Crystal record: BeMg3TeS3 (R3m)

This crystal was modelled from BeHg3Te4 (P-43m; itself a constructed crystal) by replacing 75% of the Te by S in an ordered pattern, then replacing Hg by Mg.

Our DFT code relaxed the cell in HSE06, with our DFT code's soft PAW datasets, plane waves to 420 eV, Gaussian smearing of 0.02 eV. That geometry also served for G0W0@r2SCAN (VASP). A copy was also relaxed with r2SCAN (our DFT code).

Computing times, on virtual CPUs of a shared AMD EPYC server
Method | k-points | One run
HSE06 (our DFT code) | 5×5×5 | 1.8 min on 2 CPUs
r2SCAN (our DFT code) | 5×5×5 | 32 s on 1 CPU
r2SCAN+D4 (VASP) | 5×5×5 | not given
HSE12 (our DFT code) | 3×3×3 | 56 s on 1 CPU
G0W0@r2SCAN (VASP) | 3×3×3 | not given
evGW0@r2SCAN (VASP) | 2×2×2 | not given
One run is the wall time to compute the 8-atom cell from scratch, at fixed geometry with those k-points, plus any analysis of its bands, orbitals and charges, which differs between methods. Semilocal runs correct the energies, forces and stresses of HSE12 (our DFT code) for a coarse k-mesh, and a single run's time leaves them out.

The G0W0@r2SCAN k-mesh misses a band edge, which was reached by a step of 0.12 eV along the r2SCAN bands. Spin-orbit coupling is left out of the properties listed below, though the crystal holds Te. The formation energy's elemental references include the S8 molecule.

Trigonal, R3m (No. 160, hexagonal axes), with a = 7.941 Å, c = 9.950 Å
Be 3a (0, 0, 0.017)
S 9b (0.1523, 0.3047, 0.078)
Te 3a (0, 0, 0.773)
Mg 9b (0.1568, 0.3137, 0.325)

Mg has 3 S at 2.45 to 2.49 and 1 Te at 2.68 Å; Be has 3 S at 2.18 and 1 Te at 2.43 Å.

Property | Method and value
Band gap (eV) | HSE06 gives 2.76, G0W0@r2SCAN gives 3.46, r2SCAN gives 2.36
Formation energy (eV/atom) | HSE06 gives −1.231, r2SCAN gives −1.292
Volume per atom (Å³) | HSE06 gives 22.64, r2SCAN gives 22.72
Harmonic-mean electron mass (m_e) | r2SCAN gives 0.367
Harmonic-mean hole mass (m_e) | r2SCAN gives 0.73

In HSE06 the gap is indirect. The self-consistent evGW0@r2SCAN in the program VASP gives a band gap of 3.57 eV. GAM in the program VASP disagrees on the formation energy, giving −0.659 eV/atom.

At 0 K, HSE06 finds no imaginary vibration at the zone centre.